Computed properties of K4SrSe2F2 (P4/mmm)

K4SrSe2F2 was modelled from Na4SrTe2F2 (P4/mmm; itself a randomly generated crystal) by replacing Te by Se, then replacing Na by K.

PBE+D3(BJ): plane-wave DFT (Quantum ESPRESSO), gave the structure
HSE06+D3(BJ): hybrid DFT (VASP), at the PBE+D3(BJ) geometry
PET-MAD-S 1.6+D3(BJ): machine-learned potential, relaxed for itself

Computing times, on virtual CPUs of a shared server
Method | k-points | One run
PBE+D3(BJ) (Quantum ESPRESSO) | 5×5×2 | 4.2 min on 4 CPUs
HSE06+D3(BJ) (VASP) | 3×3×1 | not given
PET-MAD-S 1.6+D3(BJ) | n/a | under 1 s on 1 CPU
One run is the wall time to compute the 9-atom cell from scratch, at fixed geometry with those k-points, plus any analysis of its bands, orbitals and charges, which differs between methods.

Band gap (eV): PBE+D3(BJ) gives 1.21, HSE06+D3(BJ) gives 2.08
Formation energy (eV/atom): PBE+D3(BJ) gives −1.721, PET-MAD-S 1.6+D3(BJ) gives −1.920
Volume per atom (Å³): PBE+D3(BJ) gives 36.02, PET-MAD-S 1.6+D3(BJ) gives 34.62
Harmonic-mean electron mass (m_e): PBE+D3(BJ) gives 0.436
Harmonic-mean hole mass (m_e): PBE+D3(BJ) gives 2.35

In PBE+D3(BJ) the gap is indirect; the valence edge is mainly Se p; the conduction edge is mainly Sr s and Se s.

At 0 K, PET-MAD-S 1.6+D3(BJ) finds almost no stiffness against one strain.

data_K4SrSe2F2
_symmetry_space_group_name_H-M 'P4/mmm'
_symmetry_Int_Tables_number 123
_cell_length_a 4.695
_cell_length_b 4.695
_cell_length_c 14.707
_cell_angle_alpha 90
_cell_angle_beta 90
_cell_angle_gamma 90
loop_
_atom_site_label
_atom_site_fract_x
_atom_site_fract_y
_atom_site_fract_z
F1 0 0 0.2016
K1 0 0.5 0.1413
Sr1 0.5 0.5 0.5
Se1 0.5 0.5 0
Se2 0 0 0.5

Sr has 4 Se at 3.32 Å.